Relaxed surfaces of Zr2TiN (P63/mmc)

Miller indices refer to the conventional cell with roughly a = 3.2 Å, c = 14.7 Å. A slab's termination, or an adsorbate's site, needn't be the most stable one. Unless it was free, the lattice is the bulk crystal's, which may come from another functional.

A (0001) slab with Zr4 beyond the crystal's formula (N4Ti4Zr12), relaxed in r2SCAN:
20
Lattice="3.2029 0 0 0 5.5477 0 0 0 32.8007" pbc="T T F"
Zr 0 1.832 7.616
Zr 1.601 4.73 7.567
N 0 5.533 8.882
Zr 1.601 0.883 10.161
Zr 0 3.73 10.205
Ti 0 1.87 12.635
Ti 1.601 4.634 12.605
Zr 1.601 0.927 15.072
Zr 0 3.699 15.08
N 0 0.005 16.402
N 1.601 2.771 16.398
Zr 0 1.849 17.729
Zr 1.601 4.625 17.72
Ti 1.601 0.905 20.164
Ti 0 3.691 20.195
Zr 0 1.893 22.639
Zr 1.601 4.593 22.596
N 1.601 2.79 23.919
Zr 1.601 0.943 25.184
Zr 0 3.592 25.234

A (0001) slab with NZr2 beyond the crystal's formula (N3Ti2Zr6), relaxed in r2SCAN:
11
Lattice="3.2029 0 0 -1.6015 2.7738 0 0 0 32.8007" pbc="T T F"
Zr 0 1.849 7.526
N 0 0 8.806
Zr 1.601 0.925 10.114
Ti 0 1.849 12.607
Zr 1.601 0.925 15.078
N 0 0 16.401
Zr 0 1.849 17.723
Ti 1.601 0.925 20.194
Zr 0 1.849 22.687
N 0 0 23.995
Zr 1.601 0.925 25.275

A (0001) slab with TiZr2 beyond the crystal's formula (N2Ti3Zr6, net moment 1.2 μB), relaxed in r2SCAN:
11
Lattice="3.2029 0 0 -1.6015 2.7738 0 0 0 35.0805" pbc="T T F"
Zr 1.601 0.925 7.683
Ti 0 1.849 9.935
Zr 1.601 0.925 12.432
N 0 0 13.749
Zr 0 1.849 15.072
Ti 1.601 0.925 17.54
Zr 0 1.849 20.009
N 0 0 21.332
Zr 1.601 0.925 22.648
Ti 0 1.849 25.145
Zr 1.601 0.925 27.397

A (0001) slab with Ti beyond the crystal's formula (N2Ti3Zr4, net moment 2.6 μB), relaxed in r2SCAN:
9
Lattice="3.2029 0 0 -1.6015 2.7738 0 0 0 30.1525" pbc="T T F"
Ti 1.601 0.925 7.563
Zr 0 1.849 9.943
N 0 0 11.284
Zr 1.601 0.925 12.61
Ti 0 1.849 15.076
Zr 1.601 0.925 17.542
N 0 0 18.868
Zr 0 1.849 20.209
Ti 1.601 0.925 22.59
